Relaxed structures: R-3m Sb(01-15) on I4/mmm Mn2Au(110)

4 cells of Sb(01-15) on 6 of Mn2Au(110), with [2-1-10] along [001]; the film is strained by −2.4% and −4.0% in the plane and +1.6% along its normal. The learned potential PET-MAD placed the film on the substrate, for up to three pairs of terminations. DFT then relaxed up to 6 Å on each side of the interface, with the rest of the substrate held and the rest of the film rigid, and the same atoms of each slab alone.

The interface (Au30Mn60Sb48), relaxed in r2SCAN+rVV10:
138
Lattice="0 8.4534 0 -14.0269 0 0 0 0 35.84" pbc="T T F"
Au -9.351 0 6.94
Au -4.676 0 6.94
Au 0 0 6.94
Mn -11.689 1.426 6.94
Mn -7.013 1.426 6.94
Mn -2.338 1.426 6.94
Mn -9.351 2.801 6.94
Mn -4.676 2.801 6.94
Mn 0 2.801 6.94
Au -11.689 4.227 6.94
Au -7.013 4.227 6.94
Au -2.338 4.227 6.94
Mn -9.351 5.653 6.94
Mn -4.676 5.653 6.94
Mn 0 5.653 6.94
Mn -11.689 7.027 6.94
Mn -7.013 7.027 6.94
Mn -2.338 7.027 6.94
Au -11.689 0 9.278
Au -7.013 0 9.278
Au -2.338 0 9.278
Mn -9.351 1.426 9.278
Mn -4.676 1.426 9.278
Mn 0 1.426 9.278
Mn -11.689 2.801 9.278
Mn -7.013 2.801 9.278
Mn -2.338 2.801 9.278
Au -9.351 4.227 9.278
Au -4.676 4.227 9.278
Au 0 4.227 9.278
Mn -11.689 5.653 9.278
Mn -7.013 5.653 9.278
Mn -2.338 5.653 9.278
Mn -9.351 7.027 9.278
Mn -4.676 7.027 9.278
Mn 0 7.027 9.278
Au -9.351 0 11.616
Au -4.676 0 11.616
Au 0 0 11.616
Mn -11.689 1.426 11.616
Mn -7.013 1.426 11.616
Mn -2.338 1.426 11.616
Mn -9.351 2.801 11.616
Mn -4.676 2.801 11.616
Mn 0 2.801 11.616
Au -11.689 4.227 11.616
Au -7.013 4.227 11.616
Au -2.338 4.227 11.616
Mn -9.351 5.653 11.616
Mn -4.676 5.653 11.616
Mn 0 5.653 11.616
Mn -11.689 7.027 11.616
Mn -7.013 7.027 11.616
Mn -2.338 7.027 11.616
Au -2.34 0.017 13.919
Mn -4.68 1.434 13.917
Mn -0.003 1.429 13.948
Mn -7.012 2.787 13.941
Mn -2.341 2.777 13.91
Au -9.344 4.223 13.944
Au -4.676 4.233 13.945
Mn -7.012 5.662 13.921
Mn -2.336 5.658 13.905
Mn -4.673 7.007 13.912
Au -7.016 0.017 13.96
Mn -9.361 1.42 13.97
Mn -11.697 2.807 13.97
Au -0.008 4.237 13.976
Mn -11.69 5.653 13.987
Mn -9.353 7.036 13.962
Mn -0.011 7.028 13.971
Au -11.703 8.44 13.991
Mn -4.678 2.834 16.235
Au -2.338 4.149 16.16
Au -7.037 4.247 16.19
Mn -6.996 7.026 16.215
Mn -2.305 7.074 16.176
Au -4.638 8.397 16.158
Au -14 0.028 16.266
Au -9.321 0.003 16.297
Mn -11.657 1.417 16.321
Mn -7.014 1.418 16.341
Mn -2.361 1.422 16.303
Mn -14.017 2.795 16.276
Mn -9.359 2.799 16.301
Au -11.69 4.228 16.293
Mn -9.366 5.648 16.27
Mn -14.012 5.655 16.336
Mn -4.612 5.66 16.284
Mn -11.647 7.028 16.425
Sb -2.473 5.686 18.42
Sb -4.908 1.354 18.508
Sb -6.009 5.6 18.63
Sb -7.672 3.101 18.734
Sb -1.031 1.404 18.754
Sb -10.663 2.196 18.827
Sb -13.844 4.173 18.762
Sb -13.252 7.499 18.789
Sb -7.483 8.156 18.789
Sb -10.144 6.342 18.889
Sb -11.447 4.356 20.603
Sb -11.034 0.057 20.723
Sb -3.149 3.483 20.693
Sb -3.159 7.807 20.717
Sb -4.979 5.625 21.457
Sb -4.987 1.431 21.561
Sb -13.865 1.462 22.422
Sb -7.261 3.483 22.515
Sb -13.886 5.725 22.504
Sb -7.225 7.699 22.544
Sb -9.122 5.591 22.914
Sb -9.122 1.345 22.98
Sb -1.637 3.585 23.139
Sb -1.666 7.837 23.175
Sb -4.096 1.406 24.483
Sb -11.109 3.519 24.483
Sb -4.096 5.632 24.483
Sb -11.109 7.746 24.483
Sb -12.874 1.41 25.325
Sb -5.861 3.523 25.325
Sb -12.874 5.637 25.325
Sb -5.861 7.75 25.325
Sb -8.112 1.411 26.365
Sb -1.098 3.524 26.365
Sb -8.112 5.638 26.365
Sb -1.098 7.751 26.365
Sb -2.886 1.413 27.076
Sb -9.899 3.526 27.076
Sb -2.886 5.64 27.076
Sb -9.899 7.753 27.076
Sb -12.172 1.412 28.299
Sb -5.159 3.526 28.299
Sb -12.172 5.639 28.299
Sb -5.159 7.752 28.299
Sb -6.972 1.413 28.98
Sb -13.985 3.526 28.98
Sb -6.972 5.64 28.98
Sb -13.985 7.753 28.98

The strained slab of R-3m Sb(01-15) alone (Sb48), relaxed in r2SCAN+rVV10:
48
Lattice="0 8.4534 0 -14.0269 0 0 0 0 24" pbc="T T F"
Sb -6.009 1.414 6.824
Sb -13.02 3.528 6.821
Sb -6.009 5.641 6.824
Sb -13.021 7.754 6.821
Sb -0.775 1.414 7.568
Sb -7.793 3.527 7.568
Sb -0.775 5.641 7.568
Sb -7.793 7.754 7.569
Sb -10.105 1.414 8.708
Sb -3.088 3.527 8.709
Sb -10.105 5.641 8.708
Sb -3.088 7.755 8.708
Sb -4.853 1.414 9.447
Sb -11.869 3.528 9.447
Sb -4.852 5.641 9.447
Sb -11.869 7.754 9.447
Sb -0.05 1.413 10.521
Sb -7.062 3.527 10.521
Sb -0.05 5.64 10.521
Sb -7.062 7.753 10.521
Sb -8.87 1.413 11.283
Sb -1.857 3.527 11.285
Sb -8.871 5.64 11.283
Sb -1.857 7.753 11.284
Sb -4.051 1.412 12.69
Sb -11.065 3.525 12.69
Sb -4.051 5.638 12.69
Sb -11.065 7.752 12.69
Sb -12.83 1.416 13.531
Sb -5.817 3.529 13.531
Sb -12.83 5.643 13.531
Sb -5.817 7.756 13.531
Sb -8.068 1.417 14.572
Sb -1.054 3.53 14.572
Sb -8.068 5.644 14.572
Sb -1.054 7.757 14.572
Sb -2.841 1.419 15.283
Sb -9.855 3.533 15.283
Sb -2.841 5.646 15.283
Sb -9.855 7.759 15.283
Sb -12.128 1.419 16.506
Sb -5.114 3.532 16.506
Sb -12.128 5.645 16.506
Sb -5.114 7.758 16.506
Sb -6.927 1.419 17.187
Sb -13.941 3.533 17.187
Sb -6.927 5.646 17.187
Sb -13.941 7.759 17.187
